Relaxed surfaces of Mo9O26 (P2/c)

Miller indices refer to the conventional cell with roughly a = 14.9 Å, b = 4.1 Å, c = 17.3 Å, beta = 95.2°. A slab's termination, or an adsorbate's site, needn't be the most stable one. Unless it was free, the lattice is the bulk crystal's, which may come from another functional.

A (010) slab with OH added as an adsorbate (1 H, 36 Mo and 105 O atoms, net moment 1 μB), relaxed in r2SCAN+U with the first 61 atoms held:
142
Lattice="14.6162 0 0 -1.5724 16.9005 0 0 0 22.7965" pbc="T T F"
O 6.456 1.124 5.895
O 10.818 5.591 5.944
O 7.274 7.449 5.852
O 13.057 0.687 6.03
O 3.021 2.804 5.962
O 8.633 10.687 5.99
O 3.596 14.686 5.992
O 0.758 7.827 6.097
O -1.13 12.709 6.127
Mo 7.29 7.227 7.503
Mo 6.474 1.309 7.553
Mo 2.92 2.664 7.618
Mo 10.76 5.768 7.585
Mo 12.894 0.76 7.672
O 6.049 5.798 7.688
Mo 0.979 7.696 7.73
Mo 8.742 10.781 7.651
Mo 3.515 14.621 7.653
O 2.497 0.884 7.84
O 10.967 1.373 7.847
O 7.75 2.687 7.753
O 8.878 6.451 7.814
O 2.911 7.066 7.82
O 11.357 7.631 7.817
Mo -1.169 12.628 7.779
O 4.903 2.085 7.913
O 9.191 12.569 7.923
O 13.484 2.603 8.02
O 1.31 3.369 7.978
O 0.444 5.818 8.006
O 1.731 9.559 8.028
O 10.281 9.983 8.018
O 12.742 10.778 7.985
O 3.042 12.866 7.97
O 1.946 15.448 8.008
O 10.588 15.78 7.953
O 8.395 0.414 8.064
O 10.067 3.921 8.087
O 3.756 4.478 8.09
O 12.551 5.092 8.108
O 5.438 8.076 8.111
O 7.644 9.045 8.078
O 6.82 11.269 8.141
O 5.436 14.138 8.083
O -0.463 14.498 8.136
O 4.586 16.362 8.075
O 4.152 10.542 8.178
O 0.636 11.94 8.243
O 11.648 13.353 8.225
O 8.124 14.882 8.215
O 0.078 0.054 8.25
Mo 9.511 2.267 8.431
Mo 4.319 6.132 8.422
O 13.818 8.367 8.39
Mo 14.136 4.287 8.477
Mo 12.172 9.121 8.528
Mo 10.075 14.167 8.547
Mo 0.107 16.155 8.541
Mo 5.748 9.889 8.643
Mo 2.236 11.181 8.579
Mo 6.516 15.512 8.616
O 6.588 1.381 9.99
O 10.707 5.825 10.037
O 7.263 7.045 9.974
O 12.758 0.701 10.083
O 9.493 2.186 10.134
O 3.054 2.666 10.062
O 4.339 6.215 10.122
O 1.222 7.715 10.081
O -1.174 12.696 10.138
O -0.395 4.256 10.181
O 11.901 9.141 10.211
O 10.03 14.265 10.245
O 3.558 14.714 10.19
O 0.323 16.22 10.232
O 5.711 9.809 10.336
O 2.309 11.135 10.28
O 6.459 15.532 10.319
O 8.543 10.658 10.425
Mo 6.529 1.405 11.691
Mo 10.786 5.726 11.733
Mo 7.286 7.029 11.678
Mo 12.912 0.755 11.778
Mo 2.974 2.763 11.76
Mo 0.914 7.762 11.766
Mo -1.144 12.611 11.839
O -0.775 8.423 11.889
Mo 3.538 14.67 11.89
O 0.019 0.035 12.126
O 4.933 2.052 12.098
O 1.376 3.507 12.088
O 12.408 4.977 12.064
O 8.892 6.327 12.124
Mo 8.775 10.776 12.138
O 8.462 0.548 12.209
O 13.484 2.413 12.175
O 7.626 2.772 12.227
O 6.211 5.63 12.18
O 5.376 7.844 12.209
O 7.579 8.798 12.226
O 12.704 11.027 12.178
O 11.105 1.404 12.28
O 10.036 4.001 12.322
O 0.343 6.078 12.281
O 2.76 6.979 12.332
O 11.309 7.328 12.335
O 10.34 9.876 12.263
O 0.488 11.994 12.295
O 9.374 12.524 12.255
O 2.982 13.029 12.278
O -0.388 14.466 12.272
O 4.65 16.509 12.252
O 2.505 1.113 12.356
O 3.827 4.366 12.35
O 1.593 9.339 12.448
O 4.053 10.433 12.433
O 6.777 11.169 12.36
O 11.845 13.528 12.448
O 8.196 14.884 12.426
O 2.073 15.603 12.436
O 10.655 15.989 12.418
Mo 14.201 4.28 12.517
Mo 12.106 9.15 12.548
O 5.314 14.239 12.539
Mo 9.529 2.269 12.64
Mo 0.13 16.165 12.608
Mo 4.32 6.165 12.666
Mo 5.708 9.756 12.702
Mo 2.256 11.167 12.743
Mo 10.142 14.198 12.73
Mo 6.591 15.607 12.749
O 8.6 10.544 14.052
O 14.164 4.206 14.171
O 12.34 9.143 14.189
O 9.464 2.199 14.3
O 4.421 6.207 14.327
O 0.038 16.229 14.266
O 5.8 9.607 14.376
O 2.221 11.294 14.389
O 10.04 14.168 14.386
O 6.581 15.806 14.404
H 7.803 10.419 14.579

A (010) slab with OH added as an adsorbate (1 H, 36 Mo and 105 O atoms, net moment 1 μB), relaxed in r2SCAN+U with the first 61 atoms held:
142
Lattice="14.6162 0 0 -1.5724 16.9005 0 0 0 22.7965" pbc="T T F"
O 6.456 1.124 5.895
O 10.818 5.591 5.944
O 7.274 7.449 5.852
O 13.057 0.687 6.03
O 3.021 2.804 5.962
O 8.633 10.687 5.99
O 3.596 14.686 5.992
O 0.758 7.827 6.097
O -1.13 12.709 6.127
Mo 7.29 7.227 7.503
Mo 6.474 1.309 7.553
Mo 2.92 2.664 7.618
Mo 10.76 5.768 7.585
Mo 12.894 0.76 7.672
O 6.049 5.798 7.688
Mo 0.979 7.696 7.73
Mo 8.742 10.781 7.651
Mo 3.515 14.621 7.653
O 2.497 0.884 7.84
O 10.967 1.373 7.847
O 7.75 2.687 7.753
O 8.878 6.451 7.814
O 2.911 7.066 7.82
O 11.357 7.631 7.817
Mo -1.169 12.628 7.779
O 4.903 2.085 7.913
O 9.191 12.569 7.923
O 13.484 2.603 8.02
O 1.31 3.369 7.978
O 0.444 5.818 8.006
O 1.731 9.559 8.028
O 10.281 9.983 8.018
O 12.742 10.778 7.985
O 3.042 12.866 7.97
O 1.946 15.448 8.008
O 10.588 15.78 7.953
O 8.395 0.414 8.064
O 10.067 3.921 8.087
O 3.756 4.478 8.09
O 12.551 5.092 8.108
O 5.438 8.076 8.111
O 7.644 9.045 8.078
O 6.82 11.269 8.141
O 5.436 14.138 8.083
O -0.463 14.498 8.136
O 4.586 16.362 8.075
O 4.152 10.542 8.178
O 0.636 11.94 8.243
O 11.648 13.353 8.225
O 8.124 14.882 8.215
O 0.078 0.054 8.25
Mo 9.511 2.267 8.431
Mo 4.319 6.132 8.422
O 13.818 8.367 8.39
Mo 14.136 4.287 8.477
Mo 12.172 9.121 8.528
Mo 10.075 14.167 8.547
Mo 0.107 16.155 8.541
Mo 5.748 9.889 8.643
Mo 2.236 11.181 8.579
Mo 6.516 15.512 8.616
O 6.595 1.392 9.979
O 7.23 7.022 9.976
O 12.734 0.726 10.065
O 9.496 2.191 10.133
O 3.011 2.673 10.068
O 10.711 5.811 10.054
O 4.325 6.212 10.123
O 1.22 7.719 10.095
O 13.409 12.654 10.124
O 14.21 4.267 10.181
O 11.934 9.141 10.218
O 10.015 14.271 10.243
O 3.56 14.72 10.184
O 0.328 16.216 10.235
O 5.715 9.806 10.336
O 2.338 11.119 10.275
O 6.456 15.538 10.318
O 8.528 10.646 10.441
Mo 6.519 1.428 11.678
Mo 10.74 5.741 11.749
Mo 7.25 7.007 11.678
Mo 12.948 0.757 11.758
Mo 2.943 2.768 11.766
Mo 0.944 7.774 11.779
Mo -1.093 12.648 11.826
Mo 3.551 14.664 11.885
O 14.575 0.027 12.042
O -0.747 8.396 11.953
O 4.914 2.083 12.057
O 1.315 3.521 12.104
O 12.424 4.954 12.137
O 8.885 6.325 12.114
Mo 8.796 10.81 12.144
O 8.461 0.57 12.204
O 13.485 2.459 12.178
O 7.615 2.789 12.215
O 6.182 5.606 12.205
O 5.333 7.819 12.191
O 7.551 8.749 12.229
O 10.373 9.907 12.24
O 0.539 11.931 12.172
O -0.448 14.367 12.247
O 4.643 16.531 12.239
O 11.105 1.451 12.301
O 10.032 4.025 12.323
O 0.295 6.011 12.295
O 11.329 7.325 12.313
O 12.745 11.044 12.302
O 9.306 12.542 12.252
O 3.011 13.009 12.259
O 2.487 1.149 12.373
O 3.783 4.37 12.384
O 2.706 6.942 12.367
O 1.631 9.326 12.406
O 4.066 10.435 12.431
O 6.783 11.143 12.388
O 11.769 13.514 12.395
O 8.17 14.894 12.432
O 10.601 16.032 12.414
Mo 14.163 4.317 12.507
O 2.082 15.547 12.462
Mo 9.532 2.269 12.646
Mo 12.125 9.19 12.569
O 5.313 14.255 12.558
Mo 0.165 16.166 12.625
Mo 4.304 6.156 12.689
Mo 5.707 9.741 12.702
Mo 2.269 11.182 12.718
Mo 10.147 14.237 12.723
Mo 6.583 15.633 12.76
O 8.626 10.491 14.039
O 14.153 4.207 14.166
O 12.297 9.085 14.213
O 9.444 2.211 14.307
O 4.413 6.212 14.348
O -0.012 16.233 14.267
O 5.791 9.554 14.371
O 2.186 11.293 14.365
O 10.061 14.195 14.382
O 6.575 15.847 14.414
H 7.849 10.271 14.563

A (010) slab with OH added as an adsorbate (1 H, 36 Mo and 105 O atoms, net moment 1 μB), relaxed in r2SCAN+U with the first 61 atoms held:
142
Lattice="14.6162 0 0 -1.5724 16.9005 0 0 0 22.7965" pbc="T T F"
O 6.456 1.124 5.895
O 10.818 5.591 5.944
O 7.274 7.449 5.852
O 13.057 0.687 6.03
O 3.021 2.804 5.962
O 8.633 10.687 5.99
O 3.596 14.686 5.992
O 0.758 7.827 6.097
O -1.13 12.709 6.127
Mo 7.29 7.227 7.503
Mo 6.474 1.309 7.553
Mo 2.92 2.664 7.618
Mo 10.76 5.768 7.585
Mo 12.894 0.76 7.672
O 6.049 5.798 7.688
Mo 0.979 7.696 7.73
Mo 8.742 10.781 7.651
Mo 3.515 14.621 7.653
O 2.497 0.884 7.84
O 10.967 1.373 7.847
O 7.75 2.687 7.753
O 8.878 6.451 7.814
O 2.911 7.066 7.82
O 11.357 7.631 7.817
Mo -1.169 12.628 7.779
O 4.903 2.085 7.913
O 9.191 12.569 7.923
O 13.484 2.603 8.02
O 1.31 3.369 7.978
O 0.444 5.818 8.006
O 1.731 9.559 8.028
O 10.281 9.983 8.018
O 12.742 10.778 7.985
O 3.042 12.866 7.97
O 1.946 15.448 8.008
O 10.588 15.78 7.953
O 8.395 0.414 8.064
O 10.067 3.921 8.087
O 3.756 4.478 8.09
O 12.551 5.092 8.108
O 5.438 8.076 8.111
O 7.644 9.045 8.078
O 6.82 11.269 8.141
O 5.436 14.138 8.083
O -0.463 14.498 8.136
O 4.586 16.362 8.075
O 4.152 10.542 8.178
O 0.636 11.94 8.243
O 11.648 13.353 8.225
O 8.124 14.882 8.215
O 0.078 0.054 8.25
Mo 9.511 2.267 8.431
Mo 4.319 6.132 8.422
O 13.818 8.367 8.39
Mo 14.136 4.287 8.477
Mo 12.172 9.121 8.528
Mo 10.075 14.167 8.547
Mo 0.107 16.155 8.541
Mo 5.748 9.889 8.643
Mo 2.236 11.181 8.579
Mo 6.516 15.512 8.616
O 6.59 1.375 9.984
O 10.706 5.836 10.028
O 7.251 7.03 9.979
O 12.728 0.704 10.061
O 9.495 2.184 10.133
O 3.05 2.672 10.06
O 4.336 6.214 10.123
O 1.175 7.72 10.101
O 13.403 12.65 10.145
O -0.396 4.268 10.18
O 11.929 9.165 10.214
O 10.02 14.261 10.245
O 3.555 14.702 10.178
O 0.326 16.223 10.235
O 5.712 9.815 10.337
O 2.318 11.12 10.278
O 6.457 15.53 10.318
O 8.547 10.604 10.439
Mo 6.527 1.402 11.685
Mo 10.797 5.762 11.728
Mo 7.283 7.012 11.682
Mo 12.924 0.755 11.756
Mo 2.974 2.784 11.757
Mo 0.933 7.739 11.791
Mo -1.096 12.722 11.841
Mo 3.537 14.648 11.879
O 13.796 8.466 11.995
O 14.566 0.026 12.063
O 4.931 2.066 12.082
O 1.374 3.546 12.074
O 12.396 4.982 12.068
O 8.888 6.322 12.126
Mo 8.787 10.771 12.146
O 8.456 0.54 12.217
O 13.467 2.428 12.153
O 7.623 2.767 12.214
O 6.195 5.627 12.214
O 5.343 7.842 12.182
O 7.563 8.762 12.241
O 0.473 11.911 12.236
O 9.336 12.482 12.241
O -0.446 14.387 12.185
O 4.643 16.502 12.241
O 11.097 1.397 12.298
O 10.033 4.01 12.32
O 0.293 6.104 12.285
O 2.726 6.975 12.315
O 11.309 7.368 12.283
O 10.373 9.81 12.257
O 2.972 12.998 12.256
O 2.488 1.164 12.382
O 3.821 4.387 12.369
O 4.05 10.432 12.445
O 12.712 11.005 12.361
O 6.796 11.139 12.376
O 11.776 13.461 12.424
O 8.173 14.847 12.419
O 2.08 15.561 12.437
O 10.623 15.971 12.432
Mo 14.183 4.265 12.518
O 1.578 9.324 12.454
O 5.303 14.231 12.543
Mo 9.538 2.283 12.642
Mo 12.163 9.263 12.555
Mo 0.171 16.22 12.616
Mo 4.316 6.175 12.667
Mo 5.702 9.74 12.697
Mo 2.242 11.158 12.732
Mo 10.127 14.219 12.73
Mo 6.581 15.605 12.748
O 8.63 10.478 14.046
O 14.167 4.197 14.172
O 12.255 9.073 14.206
O 9.453 2.219 14.303
O 4.398 6.243 14.327
O -0.002 16.202 14.259
O 5.802 9.562 14.366
O 2.187 11.303 14.377
O 10.026 14.161 14.386
O 6.578 15.797 14.404
H 7.873 10.221 14.584

A (010) slab with OH added as an adsorbate (1 H, 36 Mo and 105 O atoms, net moment 1 μB), relaxed in r2SCAN+U with the first 61 atoms held:
142
Lattice="14.6162 0 0 -1.5724 16.9005 0 0 0 22.7965" pbc="T T F"
O 6.456 1.124 5.895
O 10.818 5.591 5.944
O 7.274 7.449 5.852
O 13.057 0.687 6.03
O 3.021 2.804 5.962
O 8.633 10.687 5.99
O 3.596 14.686 5.992
O 0.758 7.827 6.097
O -1.13 12.709 6.127
Mo 7.29 7.227 7.503
Mo 6.474 1.309 7.553
Mo 2.92 2.664 7.618
Mo 10.76 5.768 7.585
Mo 12.894 0.76 7.672
O 6.049 5.798 7.688
Mo 0.979 7.696 7.73
Mo 8.742 10.781 7.651
Mo 3.515 14.621 7.653
O 2.497 0.884 7.84
O 10.967 1.373 7.847
O 7.75 2.687 7.753
O 8.878 6.451 7.814
O 2.911 7.066 7.82
O 11.357 7.631 7.817
Mo -1.169 12.628 7.779
O 4.903 2.085 7.913
O 9.191 12.569 7.923
O 13.484 2.603 8.02
O 1.31 3.369 7.978
O 0.444 5.818 8.006
O 1.731 9.559 8.028
O 10.281 9.983 8.018
O 12.742 10.778 7.985
O 3.042 12.866 7.97
O 1.946 15.448 8.008
O 10.588 15.78 7.953
O 8.395 0.414 8.064
O 10.067 3.921 8.087
O 3.756 4.478 8.09
O 12.551 5.092 8.108
O 5.438 8.076 8.111
O 7.644 9.045 8.078
O 6.82 11.269 8.141
O 5.436 14.138 8.083
O -0.463 14.498 8.136
O 4.586 16.362 8.075
O 4.152 10.542 8.178
O 0.636 11.94 8.243
O 11.648 13.353 8.225
O 8.124 14.882 8.215
O 0.078 0.054 8.25
Mo 9.511 2.267 8.431
Mo 4.319 6.132 8.422
O 13.818 8.367 8.39
Mo 14.136 4.287 8.477
Mo 12.172 9.121 8.528
Mo 10.075 14.167 8.547
Mo 0.107 16.155 8.541
Mo 5.748 9.889 8.643
Mo 2.236 11.181 8.579
Mo 6.516 15.512 8.616
O 6.579 1.394 9.985
O 10.698 5.838 10.031
O 7.252 7.065 9.987
O 12.738 0.699 10.064
O 9.493 2.191 10.132
O 3.051 2.677 10.06
O 4.334 6.225 10.123
O 1.228 7.696 10.082
O 13.419 12.671 10.142
O -0.393 4.249 10.18
O 11.939 9.161 10.219
O 10.009 14.272 10.242
O 3.56 14.695 10.185
O 0.327 16.203 10.235
O 5.706 9.819 10.337
O 2.314 11.109 10.276
O 6.457 15.534 10.318
O 8.54 10.625 10.444
Mo 6.525 1.427 11.686
Mo 10.799 5.757 11.728
Mo 7.285 7.058 11.691
Mo 12.938 0.725 11.759
Mo 2.983 2.769 11.757
Mo 0.937 7.696 11.765
Mo -1.151 12.701 11.842
O -0.695 8.463 11.945
Mo 3.544 14.618 11.887
O 12.404 4.975 12.048
O 4.932 2.105 12.1
O 1.372 3.5 12.097
O 8.894 6.373 12.128
Mo 8.797 10.779 12.15
O 13 16.884 12.052
O 8.453 0.569 12.21
O 13.475 2.398 12.194
O 7.624 2.79 12.206
O 6.199 5.663 12.219
O 0.341 6.054 12.206
O 5.349 7.878 12.196
O 7.563 8.815 12.247
O 9.288 12.536 12.243
O 3.01 12.965 12.25
O 4.647 16.53 12.236
O 2.509 1.132 12.339
O 11.094 1.432 12.282
O 10.024 4.043 12.323
O 3.79 4.43 12.349
O 11.339 7.365 12.293
O 10.397 9.942 12.281
O 12.807 11.063 12.323
O 0.58 11.925 12.262
O -0.415 14.343 12.264
O 2.742 7.045 12.36
O 4.014 10.508 12.408
O 6.757 11.181 12.364
O 11.76 13.503 12.35
O 8.162 14.894 12.446
O 10.59 15.998 12.436
Mo 14.183 4.233 12.508
O 1.622 9.379 12.507
O 2.101 15.532 12.466
Mo 9.543 2.298 12.637
Mo 12.161 9.202 12.578
O 5.305 14.254 12.566
Mo 0.187 16.185 12.628
Mo 4.324 6.191 12.677
Mo 5.677 9.797 12.679
Mo 2.18 11.115 12.711
Mo 10.096 14.22 12.719
Mo 6.567 15.646 12.767
O 8.584 10.527 14.05
O 14.162 4.244 14.163
O 12.338 9.081 14.219
O 9.459 2.228 14.298
O 4.422 6.232 14.337
O 0.012 16.243 14.27
O 5.759 9.63 14.351
O 2.2 11.295 14.363
O 10.054 14.147 14.377
O 6.557 15.852 14.421
H 7.798 10.319 14.565

A (010) slab (36 Mo and 104 O atoms), relaxed in r2SCAN+U with the first 61 atoms held:
140
Lattice="14.6162 0 0 -1.5724 16.9005 0 0 0 22.7965" pbc="T T F"
O 6.456 1.124 5.895
O 10.818 5.591 5.944
O 7.274 7.449 5.852
O 13.057 0.687 6.03
O 3.021 2.804 5.962
O 8.633 10.687 5.99
O 3.596 14.686 5.992
O 0.758 7.827 6.097
O -1.13 12.709 6.127
Mo 7.29 7.227 7.503
Mo 6.474 1.309 7.553
Mo 2.92 2.664 7.618
Mo 10.76 5.768 7.585
Mo 12.894 0.76 7.672
O 6.049 5.798 7.688
Mo 0.979 7.696 7.73
Mo 8.742 10.781 7.651
Mo 3.515 14.621 7.653
O 2.497 0.884 7.84
O 10.967 1.373 7.847
O 7.75 2.687 7.753
O 8.878 6.451 7.814
O 2.911 7.066 7.82
O 11.357 7.631 7.817
Mo -1.169 12.628 7.779
O 4.903 2.085 7.913
O 9.191 12.569 7.923
O 13.484 2.603 8.02
O 1.31 3.369 7.978
O 0.444 5.818 8.006
O 1.731 9.559 8.028
O 10.281 9.983 8.018
O 12.742 10.778 7.985
O 3.042 12.866 7.97
O 1.946 15.448 8.008
O 10.588 15.78 7.953
O 8.395 0.414 8.064
O 10.067 3.921 8.087
O 3.756 4.478 8.09
O 12.551 5.092 8.108
O 5.438 8.076 8.111
O 7.644 9.045 8.078
O 6.82 11.269 8.141
O 5.436 14.138 8.083
O -0.463 14.498 8.136
O 4.586 16.362 8.075
O 4.152 10.542 8.178
O 0.636 11.94 8.243
O 11.648 13.353 8.225
O 8.124 14.882 8.215
O 0.078 0.054 8.25
Mo 9.511 2.267 8.431
Mo 4.319 6.132 8.422
O 13.818 8.367 8.39
Mo 14.136 4.287 8.477
Mo 12.172 9.121 8.528
Mo 10.075 14.167 8.547
Mo 0.107 16.155 8.541
Mo 5.748 9.889 8.643
Mo 2.236 11.181 8.579
Mo 6.516 15.512 8.616
O 6.592 1.376 9.979
O 10.691 5.82 10.032
O 7.282 7.062 9.972
O 12.724 0.665 10.071
O 9.495 2.189 10.132
O 3.055 2.654 10.057
O 4.359 6.229 10.123
O 1.141 7.707 10.099
O 8.694 10.737 10.145
O 13.431 12.64 10.135
O -0.388 4.261 10.18
O 11.853 9.169 10.21
O 9.999 14.218 10.246
O 3.557 14.686 10.173
O 0.34 16.223 10.231
O 5.777 9.862 10.345
O 2.316 11.109 10.28
O 6.457 15.529 10.317
Mo 6.533 1.397 11.681
Mo 10.819 5.727 11.73
Mo 7.294 7.029 11.673
Mo 12.926 0.664 11.768
Mo 2.988 2.762 11.754
Mo 0.821 7.756 11.784
Mo 8.653 10.67 11.83
Mo -1.101 12.717 11.835
O 13.755 8.469 11.928
Mo 3.537 14.62 11.875
O 12.41 4.948 12.035
O 13.009 16.864 12.045
O 4.932 2.052 12.087
O 1.388 3.522 12.081
O 8.888 6.388 12.14
O 8.455 0.547 12.227
O 13.477 2.36 12.188
O 7.618 2.768 12.208
O 6.226 5.649 12.151
O 5.422 7.881 12.241
O 7.625 8.875 12.214
O 2.943 12.979 12.243
O -0.376 14.355 12.157
O 4.655 16.495 12.225
O 11.083 1.417 12.307
O 10.005 4.045 12.334
O 0.31 6.093 12.317
O 2.757 6.966 12.282
O 11.313 7.344 12.298
O 12.646 10.974 12.276
O 0.435 11.846 12.297
O 9.338 12.412 12.319
O 2.493 1.146 12.376
O 3.84 4.378 12.35
O 11.82 13.45 12.404
O 8.147 14.838 12.42
O 10.591 15.923 12.377
Mo 14.193 4.209 12.519
O 1.588 9.279 12.483
O 10.243 9.807 12.488
O 4.106 10.445 12.46
O 5.292 14.216 12.548
O 2.108 15.56 12.45
Mo 4.296 6.169 12.64
Mo 12.032 9.283 12.56
O 6.923 11.165 12.576
Mo 0.191 16.195 12.616
Mo 9.539 2.281 12.651
Mo 2.23 11.129 12.737
Mo 10.076 14.088 12.706
Mo 5.723 9.741 12.791
Mo 6.57 15.605 12.756
O 14.156 4.174 14.172
O 12.275 9.096 14.196
O 9.447 2.221 14.311
O 4.402 6.238 14.302
O 0.001 16.175 14.257
O 5.742 9.532 14.444
O 2.23 11.272 14.381
O 10.015 14.09 14.365
O 6.566 15.793 14.413

A (010) slab with O added as an adsorbate (36 Mo and 105 O atoms), relaxed in r2SCAN+U with the first 61 atoms held:
141
Lattice="14.6162 0 0 -1.5724 16.9005 0 0 0 22.7965" pbc="T T F"
O 6.456 1.124 5.895
O 10.818 5.591 5.944
O 7.274 7.449 5.852
O 13.057 0.687 6.03
O 3.021 2.804 5.962
O 8.633 10.687 5.99
O 3.596 14.686 5.992
O 0.758 7.827 6.097
O -1.13 12.709 6.127
Mo 7.29 7.227 7.503
Mo 6.474 1.309 7.553
Mo 2.92 2.664 7.618
Mo 10.76 5.768 7.585
Mo 12.894 0.76 7.672
O 6.049 5.798 7.688
Mo 0.979 7.696 7.73
Mo 8.742 10.781 7.651
Mo 3.515 14.621 7.653
O 2.497 0.884 7.84
O 10.967 1.373 7.847
O 7.75 2.687 7.753
O 8.878 6.451 7.814
O 2.911 7.066 7.82
O 11.357 7.631 7.817
Mo -1.169 12.628 7.779
O 4.903 2.085 7.913
O 9.191 12.569 7.923
O 13.484 2.603 8.02
O 1.31 3.369 7.978
O 0.444 5.818 8.006
O 1.731 9.559 8.028
O 10.281 9.983 8.018
O 12.742 10.778 7.985
O 3.042 12.866 7.97
O 1.946 15.448 8.008
O 10.588 15.78 7.953
O 8.395 0.414 8.064
O 10.067 3.921 8.087
O 3.756 4.478 8.09
O 12.551 5.092 8.108
O 5.438 8.076 8.111
O 7.644 9.045 8.078
O 6.82 11.269 8.141
O 5.436 14.138 8.083
O -0.463 14.498 8.136
O 4.586 16.362 8.075
O 4.152 10.542 8.178
O 0.636 11.94 8.243
O 11.648 13.353 8.225
O 8.124 14.882 8.215
O 0.078 0.054 8.25
Mo 9.511 2.267 8.431
Mo 4.319 6.132 8.422
O 13.818 8.367 8.39
Mo 14.136 4.287 8.477
Mo 12.172 9.121 8.528
Mo 10.075 14.167 8.547
Mo 0.107 16.155 8.541
Mo 5.748 9.889 8.643
Mo 2.236 11.181 8.579
Mo 6.516 15.512 8.616
O 6.586 1.41 9.976
O 10.714 5.856 10.013
O 7.136 6.98 10.005
O 12.734 0.725 10.073
O 9.506 2.183 10.132
O 2.992 2.686 10.074
O 4.271 6.187 10.122
O 1.164 7.73 10.103
O 13.35 12.64 10.145
O 14.19 4.269 10.179
O 11.996 9.153 10.224
O 10.01 14.239 10.243
O 3.575 14.742 10.193
O 0.318 16.236 10.235
O 5.737 9.823 10.338
O 2.352 11.133 10.274
O 6.467 15.546 10.317
O 8.628 10.203 10.687
Mo 6.513 1.48 11.675
Mo 10.737 5.847 11.715
Mo 7.179 6.859 11.709
Mo 12.907 0.784 11.768
Mo 2.908 2.794 11.771
Mo 0.878 7.824 11.786
Mo -1.056 12.763 11.831
Mo 3.575 14.721 11.893
O 4.927 2.185 12.041
O 13.774 8.281 12.035
O -0.016 0.198 12.101
O 13.354 2.534 12.14
O 1.244 3.444 12.088
O 8.82 6.161 12.075
O 5.068 7.795 12.11
O 10.732 10.394 12.065
O 0.661 12.222 12.061
O 8.426 0.613 12.198
O 7.638 2.836 12.181
O 12.386 5.093 12.154
O 0.278 5.963 12.248
O 11.147 7.476 12.192
O -0.604 14.498 12.189
O 11.083 1.325 12.326
O 10.114 3.986 12.28
O 6.046 5.556 12.289
O 1.497 9.434 12.295
Mo 8.627 10.85 12.299
O 3.119 13.039 12.293
O 4.602 16.584 12.251
O 2.561 1.163 12.423
O 3.649 4.409 12.432
O 7.328 8.499 12.419
O 4.006 10.406 12.405
O 9.12 12.638 12.372
O 11.733 13.288 12.42
O 2.038 15.523 12.431
O 10.742 15.927 12.356
Mo 14.117 4.336 12.495
O 2.541 6.985 12.491
Mo 12.126 9.47 12.517
O 13.189 10.996 12.53
O 8.218 15.023 12.506
Mo 9.548 2.306 12.63
O 6.723 11.027 12.593
O 5.351 14.316 12.553
Mo 0.157 16.253 12.636
Mo 4.167 6.196 12.741
Mo 2.261 11.264 12.665
Mo 5.57 9.595 12.776
Mo 10.158 14.197 12.757
Mo 6.6 15.7 12.791
O 8.968 9.947 13.7
O 11.962 9.147 14.146
O 14.123 4.216 14.154
O 9.437 2.274 14.29
O 2.102 11.307 14.311
O 0.003 16.225 14.28
O 4.329 6.265 14.394
O 5.475 9.359 14.422
O 10.135 14.235 14.418
O 6.542 15.924 14.444
